Relaxed structures: Pna21 MgSiN2(010) on 4H SiC(11-20)

2 cells of MgSiN2(010) on 1 of SiC(11-20), with [100] along [1-100]; the film is strained by +1.2% and +1.2% in the plane and −0.8% along its normal. The learned potential PET-MAD placed the film on the substrate, for up to three pairs of terminations. DFT then relaxed up to 6 Å on each side of the interface, with the rest of the substrate held and the rest of the film rigid, and the same atoms of each slab alone.

The interface (48 C, 24 Mg, 48 N and 72 Si atoms), relaxed in r2SCAN+rVV10:
192
Lattice="5.3243 0 0 0 10.0628 0 0 0 50.4" pbc="T T F"
C 2.645 1.851 7.069
C 2.679 6.88 7.073
C 0.902 4.351 7.151
C 4.418 9.383 7.152
Si 2.85 0.123 7.311
Si 1.081 2.62 7.338
Si 2.468 5.153 7.314
Si 4.242 7.652 7.34
C 5.302 1.866 8.607
Si 3.545 2.509 8.56
C 3.55 4.388 8.605
Si 5.302 5.022 8.586
C 0.02 6.898 8.607
Si 1.777 7.544 8.561
C 1.769 9.423 8.604
Si 0.018 10.053 8.588
C 2.665 1.886 10.145
C 2.658 6.919 10.144
Si 0.885 2.518 10.176
C 0.871 4.41 10.157
Si 2.649 5.029 10.172
Si 4.438 7.549 10.176
C 4.45 9.441 10.16
Si 2.672 10.06 10.172
C 5.322 1.882 11.696
Si 3.547 2.513 11.69
C 3.547 4.406 11.693
Si 5.322 5.027 11.696
C 0.002 6.913 11.696
Si 1.776 7.545 11.69
C 1.777 9.437 11.693
Si 0.002 10.059 11.696
C 2.662 1.884 13.23
Si 0.887 2.515 13.23
C 0.887 4.407 13.23
Si 2.662 5.03 13.23
C 2.662 6.916 13.23
Si 4.437 7.546 13.23
C 4.437 9.438 13.23
Si 2.662 10.062 13.23
C 0 1.884 14.767
Si 3.549 2.515 14.767
C 3.549 4.407 14.767
Si 0 5.03 14.767
C 0 6.916 14.767
Si 1.775 7.546 14.767
C 1.775 9.438 14.767
Si 0 10.062 14.767
C 2.662 1.884 16.304
Si 0.887 2.515 16.304
C 0.887 4.407 16.304
Si 2.662 5.03 16.304
C 2.662 6.916 16.304
Si 4.437 7.546 16.304
C 4.437 9.438 16.304
Si 2.662 10.062 16.304
C 0 1.884 17.841
Si 3.549 2.515 17.841
C 3.549 4.407 17.841
Si 0 5.03 17.841
C 0 6.916 17.841
Si 1.775 7.546 17.841
C 1.775 9.438 17.841
Si 0 10.062 17.841
Si 2.67 0.002 19.356
C 2.653 1.887 19.377
Si 0.876 2.515 19.389
C 0.879 4.408 19.397
Si 2.659 5.028 19.376
C 2.67 6.912 19.374
Si 4.444 7.544 19.386
C 4.444 9.438 19.387
C 5.294 1.881 20.932
Si 3.519 2.527 20.921
C 3.532 4.41 20.906
Si 5.308 5.027 20.943
C 0.017 6.918 20.933
Si 1.792 7.553 20.901
C 1.798 9.443 20.865
Si 0.022 10.056 20.925
Si 2.694 0.019 22.387
C 2.709 6.892 22.428
C 2.611 1.9 22.458
Si 0.824 2.505 22.48
C 0.859 4.394 22.521
Si 2.649 5.009 22.461
Si 4.459 7.549 22.478
C 4.463 9.441 22.494
C 1.814 9.428 23.79
Si 1.837 7.612 23.864
Si 3.408 2.575 24.02
C 3.51 4.413 23.953
Si 5.209 5.019 24.023
C 0.044 6.896 23.986
Si 0.138 10.048 23.991
C 5.198 1.865 24.067
N 2.425 2.108 25.454
Mg 2.736 10.045 25.542
Si 0.732 2.518 25.571
Mg 2.459 5.166 25.636
N 2.06 7.276 25.609
N 0.486 4.343 25.688
Si 0.308 7.58 25.679
N 5.141 9.31 25.659
N 5.287 1.82 26.992
N 5.031 6.815 27.073
Si 5.023 0.107 27.203
Mg 3.324 2.519 27.222
Si 5.079 5.077 27.184
Mg 3.178 7.662 27.242
N 3.419 4.598 27.431
N 3.353 9.756 27.495
N 0.741 4.639 28.567
N 0.699 9.649 28.554
Si 2.369 0.1 28.838
Mg 0.595 2.55 28.824
Si 2.433 5.095 28.795
Mg 0.55 7.536 28.821
N 2.495 1.827 29.025
N 2.487 6.833 29.006
N 3.035 4.334 30.236
N 3 9.355 30.242
Mg 4.949 0.002 30.375
Si 3.137 2.599 30.428
Mg 4.978 5.045 30.376
Si 3.126 7.616 30.417
N 4.83 2.137 30.601
N 4.83 7.169 30.601
N 2.167 2.137 31.82
N 2.167 7.168 31.82
Mg 2.298 0.017 32.027
Si 0.47 2.589 32.006
Mg 2.298 5.049 32.027
Si 0.47 7.621 32.006
N 0.357 4.324 32.197
N 0.357 9.355 32.197
N 5.155 1.811 33.42
N 5.155 6.842 33.42
Si 5.051 0.075 33.611
Mg 3.223 2.536 33.597
Si 5.051 5.106 33.611
Mg 3.223 7.567 33.597
N 3.359 4.659 33.803
N 3.359 9.69 33.803
N 0.697 4.658 35.014
N 0.697 9.689 35.014
Si 2.389 0.075 35.205
Mg 0.561 2.535 35.22
Si 2.389 5.107 35.205
Mg 0.561 7.566 35.22
N 2.493 1.811 35.395
N 2.493 6.843 35.395
N 3.019 4.324 36.62
N 3.019 9.355 36.62
Mg 4.96 0.017 36.79
Si 3.132 2.589 36.809
Mg 4.96 5.048 36.79
Si 3.132 7.62 36.809
N 4.83 2.137 36.995
N 4.83 7.169 36.995
N 2.167 2.137 38.214
N 2.167 7.168 38.214
Mg 2.298 0.017 38.421
Si 0.47 2.589 38.4
Mg 2.298 5.049 38.421
Si 0.47 7.621 38.4
N 0.363 4.324 38.592
N 0.363 9.355 38.592
N 5.169 1.81 39.818
N 5.169 6.842 39.818
Mg 3.233 2.525 39.944
Mg 3.233 7.557 39.944
Si 5.056 0.075 40.008
Si 5.056 5.107 40.008
N 3.355 4.652 40.18
N 3.355 9.684 40.18
N 0.693 4.653 41.415
N 0.693 9.685 41.415
Si 2.382 0.047 41.593
Si 2.382 5.079 41.593
Mg 0.606 2.542 41.665
Mg 0.606 7.573 41.665
N 2.479 1.785 41.771
N 2.479 6.817 41.771
Si 3.422 2.658 42.875
Si 3.422 7.69 42.875
N 3.054 4.287 42.968
N 3.054 9.318 42.968
Mg 4.93 0.079 43.197
Mg 4.93 5.11 43.197
N 4.873 2.095 43.363
N 4.873 7.126 43.363

The strained slab of Pna21 MgSiN2(010) alone (24 Mg, 48 N and 24 Si atoms), relaxed in r2SCAN+rVV10:
96
Lattice="5.3243 0 0 0 10.0628 0 0 0 32" pbc="T T F"
N 2.21 2.084 7.043
N 2.21 7.115 7.043
Mg 2.275 0.064 7.199
Mg 2.275 5.096 7.199
N 0.392 4.279 7.433
N 0.392 9.311 7.433
Si 0.756 2.651 7.527
Si 0.756 7.682 7.527
N 5.134 1.776 8.629
N 5.134 6.807 8.629
Mg 3.261 2.531 8.737
Mg 3.261 7.563 8.737
Si 5.041 0.035 8.807
Si 5.041 5.067 8.807
N 3.35 4.637 8.988
N 3.35 9.669 8.988
N 0.687 4.642 10.224
N 0.687 9.673 10.224
Si 2.387 0.064 10.393
Si 2.387 5.096 10.393
Mg 0.567 2.514 10.455
Mg 0.567 7.545 10.455
N 2.503 1.802 10.58
N 2.503 6.833 10.58
N 3.02 4.316 11.812
N 3.02 9.347 11.812
Mg 4.951 0.007 11.99
Si 3.129 2.578 11.999
Mg 4.951 5.038 11.99
Si 3.129 7.609 11.999
N 4.825 2.126 12.192
N 4.825 7.157 12.192
N 2.163 2.125 13.411
N 2.163 7.157 13.411
Mg 2.294 0.005 13.618
Si 0.466 2.577 13.597
Mg 2.294 5.037 13.618
Si 0.466 7.609 13.597
N 0.353 4.312 13.787
N 0.353 9.343 13.787
N 5.151 1.799 15.011
N 5.151 6.83 15.011
Si 5.047 0.063 15.202
Mg 3.219 2.524 15.187
Si 5.047 5.095 15.202
Mg 3.219 7.555 15.187
N 3.355 4.647 15.394
N 3.355 9.679 15.394
N 0.692 4.646 16.604
N 0.692 9.677 16.604
Si 2.385 0.064 16.796
Mg 0.556 2.523 16.811
Si 2.385 5.095 16.796
Mg 0.556 7.555 16.811
N 2.489 1.8 16.985
N 2.489 6.831 16.985
N 3.015 4.312 18.211
N 3.015 9.344 18.211
Mg 4.956 0.005 18.38
Si 3.128 2.577 18.4
Mg 4.956 5.036 18.38
Si 3.128 7.609 18.4
N 4.825 2.126 18.586
N 4.825 7.157 18.586
N 2.163 2.125 19.805
N 2.163 7.157 19.805
Mg 2.294 0.005 20.012
Si 0.466 2.577 19.991
Mg 2.294 5.037 20.012
Si 0.466 7.609 19.991
N 0.359 4.312 20.183
N 0.359 9.343 20.183
N 5.165 1.799 21.409
N 5.165 6.83 21.409
Mg 3.229 2.514 21.535
Mg 3.229 7.545 21.535
Si 5.051 0.064 21.599
Si 5.051 5.095 21.599
N 3.351 4.641 21.771
N 3.351 9.672 21.771
N 0.689 4.642 23.006
N 0.689 9.673 23.006
Si 2.378 0.035 23.183
Si 2.378 5.067 23.183
Mg 0.602 2.53 23.256
Mg 0.602 7.562 23.256
N 2.475 1.774 23.361
N 2.475 6.805 23.361
Si 3.417 2.646 24.465
Si 3.417 7.678 24.465
N 3.05 4.275 24.558
N 3.05 9.306 24.558
Mg 4.926 0.067 24.788
Mg 4.926 5.098 24.788
N 4.869 2.083 24.953
N 4.869 7.115 24.953

The interface (48 C, 24 Mg, 48 N and 72 Si atoms), relaxed in r2SCAN+rVV10:
192
Lattice="5.3243 0 0 0 10.0628 0 0 0 50.4" pbc="T T F"
C 2.645 1.851 7.068
C 0.902 4.351 7.149
C 2.679 6.88 7.072
C 4.418 9.383 7.151
Si 2.85 0.123 7.31
Si 1.081 2.62 7.337
Si 2.468 5.153 7.313
Si 4.242 7.652 7.339
C 5.302 1.866 8.606
Si 3.545 2.509 8.559
C 3.55 4.388 8.603
Si 5.302 5.022 8.585
C 0.02 6.898 8.606
Si 1.777 7.544 8.559
C 1.769 9.423 8.603
Si 0.018 10.053 8.587
C 2.665 1.886 10.144
C 2.658 6.919 10.142
Si 0.885 2.518 10.174
C 0.871 4.41 10.156
Si 2.649 5.029 10.17
Si 4.438 7.549 10.175
C 4.45 9.441 10.158
Si 2.672 10.06 10.171
C 5.322 1.882 11.695
Si 3.547 2.513 11.688
C 3.547 4.406 11.692
Si 5.322 5.027 11.694
C 0.002 6.913 11.695
Si 1.776 7.545 11.688
C 1.777 9.437 11.692
Si 0.002 10.059 11.694
C 2.662 1.884 13.229
Si 0.887 2.515 13.229
C 0.887 4.407 13.229
Si 2.662 5.03 13.229
C 2.662 6.916 13.229
Si 4.437 7.546 13.229
C 4.437 9.438 13.229
Si 2.662 10.062 13.229
C 0 1.884 14.766
Si 3.549 2.515 14.766
C 3.549 4.407 14.766
Si 0 5.03 14.766
C 0 6.916 14.766
Si 1.775 7.546 14.766
C 1.775 9.438 14.766
Si 0 10.062 14.766
C 2.662 1.884 16.303
Si 0.887 2.515 16.303
C 0.887 4.407 16.303
Si 2.662 5.03 16.303
C 2.662 6.916 16.303
Si 4.437 7.546 16.303
C 4.437 9.438 16.303
Si 2.662 10.062 16.303
C 0 1.884 17.84
Si 3.549 2.515 17.84
C 3.549 4.407 17.84
Si 0 5.03 17.84
C 0 6.916 17.84
Si 1.775 7.546 17.84
C 1.775 9.438 17.84
Si 0 10.062 17.84
C 2.655 1.881 19.383
Si 0.879 2.514 19.382
C 0.881 4.406 19.375
Si 2.655 5.031 19.359
C 2.671 6.918 19.387
Si 4.449 7.548 19.386
C 4.444 9.439 19.381
Si 2.666 10.058 19.374
C 5.308 1.885 20.927
Si 3.535 2.523 20.917
C 3.531 4.412 20.872
Si 5.309 5.023 20.909
C 0.027 6.911 20.931
Si 1.801 7.557 20.933
C 1.79 9.441 20.904
Si 0.011 10.057 20.921
Si 2.633 5.032 22.403
C 2.616 1.863 22.47
Si 0.86 2.517 22.472
C 0.863 4.408 22.451
C 2.714 6.92 22.496
Si 4.497 7.546 22.475
C 4.46 9.428 22.464
Si 2.677 10.038 22.458
C 3.518 4.391 23.823
Si 3.512 2.584 23.914
C 1.802 9.442 23.947
C 5.267 1.841 23.979
Si 5.219 5.002 23.96
Si 1.88 7.617 24.027
Si 0.075 10.022 23.989
C 0.102 6.885 24.062
N 0.43 4.282 25.456
Mg 2.5 4.982 25.526
N 4.731 9.363 25.475
Mg 2.897 0.109 25.616
Si 5.251 2.635 25.636
N 2.878 7.143 25.646
Si 4.666 7.64 25.572
N 3.38 2.234 25.774
N 0.694 2.027 27.042
N 0.344 7.193 26.998
Si 2.345 2.602 27.206
Si 2.06 7.63 27.172
Mg 0.313 10.018 27.196
Mg 0.386 5.104 27.294
N 2.258 9.34 27.422
N 2.372 4.31 27.459
N 2.961 1.798 28.603
N 2.781 6.836 28.559
Si 2.959 0.058 28.808
Mg 4.871 2.532 28.78
Si 2.976 5.108 28.829
Mg 4.718 7.566 28.808
N 4.676 4.666 29.025
N 4.643 9.655 29.018
N 2.016 4.662 30.238
N 1.997 9.706 30.223
Si 0.297 0.076 30.402
Mg 2.166 2.52 30.408
Si 0.322 5.112 30.422
Mg 2.119 7.582 30.411
N 0.199 1.815 30.597
N 0.199 6.846 30.597
N 4.997 4.334 31.821
N 4.997 9.365 31.821
Mg 3.065 0.027 31.997
Si 4.894 2.598 32.012
Mg 3.065 5.059 31.997
Si 4.894 7.629 32.012
N 3.201 2.151 32.204
N 3.201 7.182 32.204
N 0.539 2.149 33.414
N 0.539 7.181 33.414
Mg 0.403 0.027 33.62
Si 2.231 2.598 33.605
Mg 0.403 5.058 33.62
Si 2.231 7.63 33.605
N 2.335 4.334 33.795
N 2.335 9.366 33.795
N 2.861 1.815 35.02
N 2.861 6.847 35.02
Si 2.975 0.081 35.21
Mg 4.802 2.54 35.19
Si 2.975 5.112 35.21
Mg 4.802 7.571 35.19
N 4.672 4.66 35.395
N 4.672 9.691 35.395
N 2.009 4.66 36.614
N 2.009 9.691 36.614
Si 0.312 0.081 36.8
Mg 2.14 2.54 36.821
Si 0.312 5.112 36.8
Mg 2.14 7.572 36.821
N 0.199 1.815 36.991
N 0.199 6.846 36.991
N 4.997 4.334 38.214
N 4.997 9.365 38.214
Mg 3.065 0.027 38.39
Si 4.894 2.598 38.405
Mg 3.065 5.059 38.39
Si 4.894 7.629 38.405
N 3.2 2.145 38.6
N 3.2 7.177 38.6
N 0.534 2.154 39.812
N 0.534 7.185 39.812
Mg 0.41 0.025 39.982
Si 2.232 2.601 40.001
Mg 0.41 5.057 39.982
Si 2.232 7.633 40.001
N 2.353 4.341 40.176
N 2.353 9.372 40.176
N 2.864 1.824 41.426
N 2.864 6.856 41.426
Si 2.968 0.089 41.612
Mg 4.784 2.576 41.628
Si 2.968 5.12 41.612
Mg 4.784 7.607 41.628
N 4.656 4.644 41.796
N 4.656 9.676 41.796
Si 0.454 0.305 42.893
Si 0.454 5.336 42.893
N 1.982 4.616 42.951
N 1.982 9.648 42.951
Mg 2.05 2.599 43.207
Mg 2.05 7.631 43.207
N 0.212 1.845 43.366
N 0.212 6.877 43.366

The strained slab of Pna21 MgSiN2(010) alone (24 Mg, 48 N and 24 Si atoms), relaxed in r2SCAN+rVV10:
96
Lattice="5.3243 0 0 0 10.0628 0 0 0 32" pbc="T T F"
N 4.985 4.344 7.025
N 4.985 9.375 7.025
Mg 3.144 0.066 7.192
Mg 3.144 5.098 7.192
N 3.221 2.081 7.456
Si 4.749 2.803 7.503
N 3.221 7.112 7.456
Si 4.749 7.834 7.503
N 0.549 2.111 8.604
N 0.549 7.143 8.604
Mg 0.418 0.043 8.762
Si 2.236 2.59 8.795
Mg 0.418 5.074 8.762
Si 2.236 7.621 8.795
N 2.337 4.326 8.978
N 2.337 9.358 8.978
N 2.849 1.813 10.233
N 2.849 6.844 10.232
Si 2.973 0.071 10.4
Mg 4.793 2.525 10.418
Si 2.974 5.103 10.4
Mg 4.793 7.556 10.418
N 4.674 4.652 10.585
N 4.674 9.683 10.585
N 2.01 4.643 11.806
N 2.009 9.674 11.806
Si 0.314 0.062 11.992
Mg 2.135 2.53 12.026
Si 0.315 5.094 11.992
Mg 2.135 7.561 12.026
N 0.203 1.799 12.188
N 0.203 6.83 12.188
N 5.001 4.317 13.411
N 5.001 9.349 13.411
Mg 3.069 0.011 13.588
Si 4.898 2.582 13.602
Mg 3.069 5.042 13.588
Si 4.898 7.613 13.602
N 3.205 2.134 13.794
N 3.205 7.165 13.794
N 0.543 2.133 15.005
N 0.543 7.164 15.005
Mg 0.407 0.01 15.211
Si 2.235 2.582 15.196
Mg 0.407 5.042 15.211
Si 2.235 7.613 15.196
N 2.339 4.318 15.386
N 2.339 9.349 15.386
N 2.865 1.799 16.611
N 2.865 6.831 16.611
Si 2.979 0.064 16.8
Mg 4.806 2.523 16.781
Si 2.979 5.096 16.8
Mg 4.806 7.554 16.781
N 4.676 4.644 16.986
N 4.676 9.675 16.986
N 2.013 4.644 18.205
N 2.013 9.675 18.205
Si 0.316 0.064 18.391
Mg 2.144 2.524 18.412
Si 0.316 5.096 18.391
Mg 2.144 7.555 18.412
N 0.203 1.799 18.582
N 0.203 6.83 18.582
N 5.001 4.317 19.805
N 5.001 9.349 19.805
Mg 3.069 0.011 19.981
Si 4.898 2.582 19.996
Mg 3.069 5.042 19.981
Si 4.898 7.613 19.996
N 3.204 2.129 20.19
N 3.204 7.16 20.19
N 0.538 2.137 21.403
N 0.538 7.169 21.403
Mg 0.414 0.009 21.572
Si 2.236 2.585 21.592
Mg 0.414 5.04 21.572
Si 2.236 7.616 21.592
N 2.357 4.325 21.767
N 2.357 9.356 21.767
N 2.868 1.808 23.017
N 2.868 6.839 23.017
Si 2.972 0.073 23.202
Mg 4.788 2.56 23.218
Si 2.972 5.104 23.202
Mg 4.788 7.591 23.218
N 4.66 4.628 23.387
N 4.66 9.659 23.387
Si 0.458 0.289 24.483
N 1.986 4.6 24.542
Si 0.458 5.32 24.483
N 1.986 9.631 24.542
Mg 2.054 2.583 24.798
Mg 2.054 7.614 24.798
N 0.216 1.829 24.957
N 0.216 6.861 24.957
